Relaxed surfaces of IrRh3Sc4 (P4/mmm)

Miller indices refer to the conventional cell with roughly a = 4.5 Å, c = 6.4 Å. A slab's termination, or an adsorbate's site, needn't be the most stable one. Unless it was free, the lattice is the bulk crystal's, which may come from another functional.

A (100) slab (3 Ir, 9 Rh and 12 Sc atoms), relaxed in r2SCAN with the first 8 atoms held:
24
Lattice="4.5406 0 0 0 6.419 0 0 0 26.2514" pbc="T T F"
Ir 0 0 11.991
Sc 2.27 1.604 11.991
Rh 0 3.209 11.991
Sc 2.27 4.815 11.991
Rh 2.27 0 14.261
Sc 0 1.604 14.261
Rh 2.27 3.209 14.261
Sc 0 4.815 14.261
Sc 2.27 1.572 7.381
Sc 2.27 4.847 7.381
Ir 0 0 7.601
Rh 0 3.209 7.612
Rh 2.27 0 9.719
Sc 0 1.599 9.697
Rh 2.27 3.209 9.7
Sc 0 4.82 9.697
Ir 0 0 16.55
Rh 0 3.209 16.546
Sc 2.27 1.601 16.552
Sc 2.27 4.818 16.552
Rh 2.27 0 18.64
Rh 2.27 3.209 18.638
Sc 0 1.588 18.849
Sc 0 4.831 18.849

A (112) slab (5 Ir, 15 Rh and 20 Sc atoms), relaxed in r2SCAN:
40
Lattice="6.4213 0 0 0 9.0794 0 0 0 23.9809" pbc="T T F"
Sc 1.611 4.556 7.401
Sc 4.81 4.556 7.401
Sc 1.615 9.06 7.388
Sc 4.806 9.06 7.388
Rh 0 2.258 7.605
Rh 3.211 2.264 7.61
Rh 0 6.817 7.612
Ir 3.211 6.81 7.596
Rh 3.211 0.005 9.709
Sc 1.606 2.267 9.7
Sc 4.816 2.267 9.7
Ir 0 4.538 9.7
Rh 3.211 4.531 9.713
Sc 1.61 6.808 9.706
Sc 4.812 6.808 9.706
Rh 0 9.076 9.702
Sc 1.605 0.003 11.994
Sc 4.817 0.003 11.994
Rh 0 2.267 11.99
Ir 3.211 2.267 11.99
Sc 1.605 4.531 11.987
Sc 4.817 4.531 11.987
Rh 0 6.807 11.99
Rh 3.211 6.807 11.99
Rh 3.211 0.004 14.268
Sc 1.606 2.268 14.281
Sc 4.816 2.268 14.281
Rh 0 4.538 14.279
Rh 3.211 4.53 14.272
Sc 1.61 6.806 14.275
Sc 4.812 6.806 14.275
Ir 0 9.076 14.281
Rh 0 2.277 16.376
Rh 3.211 2.271 16.371
Rh 0 6.797 16.369
Ir 3.211 6.804 16.385
Sc 1.615 4.555 16.593
Sc 4.806 4.555 16.593
Sc 1.611 9.058 16.58
Sc 4.81 9.058 16.58

A (101) slab (6 Ir, 18 Rh and 24 Sc atoms), relaxed in r2SCAN:
48
Lattice="7.8625 0 0 0 9.0811 0 0 0 26.0207" pbc="T T F"
Rh 2.612 0.053 7.865
Rh 6.492 6.775 7.875
Sc 3.989 2.28 8.377
Sc 7.836 4.54 8.387
Sc 3.895 6.801 8.362
Sc 7.814 9.078 8.368
Ir 5.228 0.037 9.33
Rh 1.291 6.776 9.338
Rh 1.302 2.293 9.359
Ir 5.237 4.515 9.353
Sc 6.552 2.27 10.173
Sc 2.629 4.528 10.18
Sc 2.604 0.003 10.282
Sc 6.526 6.816 10.296
Rh 0.022 4.531 11.139
Rh 7.83 0.009 11.159
Rh 3.949 2.28 11.153
Rh 3.894 6.8 11.158
Sc 5.223 0.007 12.073
Sc 1.312 2.275 12.07
Sc 5.242 4.533 12.068
Sc 1.308 6.803 12.07
Rh 6.558 2.272 12.972
Ir 2.627 4.537 12.97
Rh 6.541 6.813 13.049
Ir 2.61 9.078 13.05
Sc 0.013 4.548 13.948
Sc 3.929 2.263 13.951
Sc 3.924 6.815 13.951
Sc 7.857 9.073 13.952
Rh 1.343 2.259 14.863
Rh 5.269 4.55 14.862
Rh 1.288 6.82 14.868
Rh 5.214 9.072 14.882
Sc 6.573 2.276 15.725
Sc 2.632 4.544 15.738
Sc 6.547 6.811 15.847
Sc 2.607 9.068 15.84
Rh 3.945 2.235 16.682
Ir 0.008 4.577 16.69
Rh 3.934 6.833 16.661
Ir 0 9.055 16.668
Sc 5.263 -0.001 17.633
Sc 1.248 6.82 17.643
Sc 1.342 2.26 17.659
Sc 5.285 4.537 17.652
Rh 6.607 2.234 18.145
Rh 2.625 4.593 18.156

A (113) slab (12 Ir, 36 Rh and 48 Sc atoms), relaxed in r2SCAN:
96
Lattice="6.4213 0 0 0 23.1498 0 0 0 25.583" pbc="T T F"
Rh 0 22.567 7.697
Rh 3.211 22.573 7.707
Sc 1.594 1.468 7.92
Sc 4.827 1.468 7.92
Sc 1.605 13.223 7.928
Sc 4.816 13.223 7.928
Rh 0 15.188 8.511
Ir 3.211 15.196 8.503
Ir 0 3.607 8.575
Rh 3.211 3.61 8.588
Sc 1.614 17.422 8.684
Sc 4.807 17.422 8.684
Sc 1.595 5.784 8.752
Sc 4.826 5.784 8.752
Rh 0 19.483 9.314
Rh 3.211 19.491 9.317
Rh 0 7.902 9.414
Rh 3.211 7.895 9.402
Sc 1.602 10.121 9.544
Sc 4.819 10.121 9.544
Sc 1.6 21.769 9.584
Sc 4.822 21.769 9.584
Ir 0 12.421 9.961
Rh 3.211 12.408 9.961
Rh 0 0.886 10.167
Ir 3.211 0.903 10.16
Sc 1.602 3.126 10.639
Sc 4.819 3.126 10.639
Sc 1.607 14.734 10.598
Sc 4.815 14.734 10.598
Rh 0 16.952 10.981
Rh 3.211 16.958 10.989
Rh 0 5.343 11.101
Rh 3.211 5.337 11.09
Sc 1.606 19.151 11.441
Sc 4.815 19.151 11.441
Sc 1.605 7.537 11.493
Sc 4.817 7.537 11.493
Rh 0 9.815 11.809
Ir 3.211 9.808 11.801
Ir 0 21.365 11.892
Rh 3.211 21.369 11.893
Sc 1.606 11.996 12.233
Sc 4.815 11.996 12.233
Sc 1.606 0.4 12.326
Sc 4.816 0.4 12.326
Rh 3.211 14.249 12.748
Rh 0 2.661 12.835
Rh 3.211 2.662 12.831
Rh 0 14.249 12.752
Sc 1.605 16.51 13.257
Sc 4.816 16.51 13.257
Sc 1.605 4.915 13.35
Sc 4.817 4.915 13.35
Rh 0 18.692 13.69
Ir 3.211 18.695 13.691
Ir 0 7.103 13.782
Rh 3.211 7.096 13.774
Sc 1.606 9.374 14.09
Sc 4.815 9.374 14.09
Sc 1.605 20.909 14.142
Sc 4.816 20.909 14.142
Rh 0 11.574 14.493
Rh 3.211 11.568 14.482
Rh 0 23.102 14.594
Rh 3.211 23.109 14.602
Sc 1.608 13.784 14.944
Sc 4.813 13.784 14.944
Sc 1.604 2.177 14.985
Sc 4.817 2.177 14.985
Ir 0 16.007 15.423
Rh 3.211 16.024 15.416
Rh 0 4.503 15.622
Ir 3.211 4.49 15.622
Sc 1.609 6.789 16.039
Sc 4.813 6.789 16.039
Sc 1.611 18.292 15.999
Sc 4.81 18.292 15.999
Rh 0 9.015 16.181
Rh 3.211 9.009 16.169
Rh 0 20.57 16.266
Rh 3.211 20.577 16.269
Sc 1.615 11.127 16.831
Sc 4.806 11.127 16.831
Sc 1.597 22.639 16.899
Sc 4.825 22.639 16.899
Rh 0 13.3 16.995
Ir 3.211 13.304 17.008
Ir 0 1.715 17.08
Rh 3.211 1.723 17.072
Sc 1.606 3.688 17.655
Sc 4.816 3.688 17.655
Sc 1.616 15.443 17.663
Sc 4.805 15.443 17.663
Rh 0 17.487 17.876
Rh 3.211 17.493 17.886

A (312) slab (8 Ir, 24 Rh and 32 Sc atoms), relaxed in r2SCAN:
64
Lattice="9.0794 0 0 -0.0033 11.1207 0 0 0 24.0755" pbc="T T F"
Sc 4.551 4.642 7.501
Sc 9.066 4.602 7.513
Sc 4.512 10.126 7.501
Sc 0.027 10.178 7.512
Rh 0.006 1.873 7.728
Rh 4.534 1.871 7.715
Rh 0.001 7.409 7.724
Ir 4.535 7.405 7.721
Sc 2.272 2.669 8.699
Sc 6.808 2.665 8.69
Sc 2.267 8.235 8.687
Sc 6.81 8.217 8.7
Rh 2.263 5.427 8.755
Rh 6.815 5.416 8.761
Ir 2.268 10.993 8.755
Rh 6.811 10.991 8.753
Sc 0.007 0.913 10.095
Sc 4.537 0.914 10.081
Ir 0 3.702 10.065
Rh 4.539 3.713 10.054
Sc -0.003 6.476 10.103
Sc 4.542 6.485 10.105
Rh 4.544 9.272 10.076
Rh 9.073 9.268 10.063
Sc 2.268 4.61 11.346
Sc 6.812 4.615 11.348
Sc 2.273 10.169 11.345
Sc 6.804 10.172 11.339
Rh 2.27 1.864 11.379
Rh 6.811 1.862 11.373
Rh 2.268 7.424 11.388
Ir 6.81 7.418 11.388
Sc 0.003 2.807 12.729
Sc 4.538 2.801 12.727
Rh 0 5.553 12.696
Rh 4.539 5.554 12.702
Sc 4.543 8.365 12.737
Sc 9.074 8.368 12.731
Rh -0.001 11.113 12.687
Ir 4.537 11.119 12.687
Sc 2.273 0.94 13.973
Sc 6.809 0.931 13.971
Ir 2.271 3.715 14.01
Rh 6.811 3.704 14.022
Sc 2.264 6.503 13.98
Sc 6.813 6.502 13.995
Rh 2.274 9.269 14.012
Rh 6.803 9.265 13.999
Rh 0.007 1.989 15.321
Rh 4.535 2 15.314
Ir -0.001 7.544 15.32
Rh 4.535 7.546 15.323
Sc -0.002 4.748 15.377
Sc 4.543 4.752 15.386
Sc 0 10.302 15.388
Sc 4.537 10.32 15.375
Rh 2.265 5.543 16.347
Rh 2.269 0.008 16.351
Ir 6.815 0.011 16.354
Rh 6.816 5.545 16.36
Sc 2.284 2.814 16.562
Sc 6.799 2.774 16.575
Sc 2.24 8.359 16.564
Sc 6.834 8.411 16.575
